Relaxed structures from a DFT study of the aqueous cleavage of the Si-Cl bond of SiCl2(OH)-Cl by water (helped by HF); 3 further explicit waters

They can include metastable forms and fragments. Learned potentials proposed many of the starting structures.

The reactants' complex (3 Cl, 1 F, 10 H, 5 O and 1 Si atoms, singlet), relaxed in B3LYP-D4 in a continuum of water:
20
pbc="F F F"
O -1.458 -0.692 0.297
Si -1.747 -2.166 -0.19
Cl -1.951 -3.44 1.417
Cl -0.229 -2.925 -1.367
Cl -3.478 -2.297 -1.305
O 2.404 -0.453 0.243
F -1.194 1.251 -1.003
O 1.312 0.638 -1.977
O 0.487 0.155 1.783
O 0.023 2.59 1.069
H 3.233 0.01 0.441
H 1.203 0.002 -2.7
H 2.075 -0.068 -0.615
H -0.597 3.09 1.623
H 0.341 1.155 1.625
H 0.399 0.874 -1.706
H -0.297 -0.277 1.299
H 1.321 -0.099 1.211
H -0.491 2.321 0.276
H -1.355 0.331 -0.421

The products' complex (3 Cl, 1 F, 10 H, 5 O and 1 Si atoms, singlet), relaxed in B3LYP-D4 in a continuum of water:
20
pbc="F F F"
O 1.899 0.816 -1.205
Si 0.535 1.011 -2.072
Cl 0.855 0.392 -4.005
Cl -0.028 2.982 -2.12
Cl -0.417 -2.725 -0.923
O -2.45 1.034 0.498
F -1.911 -0.248 2.43
O -0.663 0.195 -1.37
O 2.018 0.039 1.467
O 0.168 -1.63 1.788
H 2.755 1.148 -1.521
H -2.175 0.318 1.576
H -1.835 0.759 -0.228
H -3.347 0.843 0.178
H 0.954 -0.946 1.658
H -0.598 -0.809 -1.256
H 2.893 -0.344 1.635
H 2.025 0.319 0.523
H -0.646 -1.111 2.066
H -0.032 -2.042 0.881

An intermediate (3 Cl, 1 F, 10 H, 5 O and 1 Si atoms, singlet), relaxed in B3LYP-D4 in a continuum of water:
20
pbc="F F F"
O 1.443 0.902 -1.181
Si 2.11 0.404 0.247
Cl 4.157 0.615 0.591
Cl 1.559 2.294 1.202
Cl 2.479 -1.698 -0.749
O -0.678 -2.29 -1.123
F 1.299 -0.428 1.39
O -1.382 -0.14 2.312
O -1.18 1.754 -1.368
O -2.054 -0.332 -0.171
H 1.518 0.263 -1.909
H -0.888 -3.127 -0.679
H 0.286 -2.163 -0.989
H -1.821 -0.236 0.82
H -0.409 -0.127 2.267
H -1.361 2.573 -0.88
H -0.207 1.617 -1.304
H -1.736 0.526 -0.646
H -1.503 -1.114 -0.54
H -1.63 0.709 2.712

An intermediate (3 Cl, 1 F, 10 H, 5 O and 1 Si atoms, singlet), relaxed in B3LYP-D4 in a continuum of water:
20
pbc="F F F"
O -1.785 0.342 0.28
Si -1.425 -0.802 1.428
Cl -1.396 -2.847 0.94
Cl -3.577 -0.911 2.065
Cl -0.815 -0.234 3.357
O 1.545 1.512 1.166
F 1.228 2.58 -1.305
O -0.304 0.868 -1.967
O 0.329 -0.711 0.911
O 1.018 -1.519 -1.512
H -2.721 0.594 0.223
H 1.527 1.97 0.295
H 2.483 1.391 1.381
H 0.557 1.841 -1.618
H 0.208 0.028 -2.008
H -0.899 0.733 -1.189
H 0.577 -1.077 0.008
H 0.825 0.19 1.025
H 1.979 -1.595 -1.633
H 0.647 -2.352 -1.846

An intermediate (3 Cl, 1 F, 10 H, 5 O and 1 Si atoms, singlet), relaxed in B3LYP-D4 in a continuum of water:
20
pbc="F F F"
O 1.235 1.522 1.526
Si 1.913 0.824 0.18
Cl 3.967 0.411 0.19
Cl 2.386 3.045 -0.589
Cl 1.336 -1.172 0.865
O -1.278 -0.478 -1.484
F -2.564 0.215 0.613
O -1.225 0.895 2.449
O -1.093 -3.018 -1.552
O 1.079 0.611 -1.25
H -0.298 1.09 2.145
H -1.793 -0.22 -0.656
H -1.263 -3.378 -2.439
H -0.35 -0.079 -1.403
H -1.954 0.506 1.441
H -0.197 -3.318 -1.325
H 1.316 2.491 1.545
H 1.125 1.38 -1.844
H -1.193 -1.507 -1.518
H -1.149 0.18 3.103
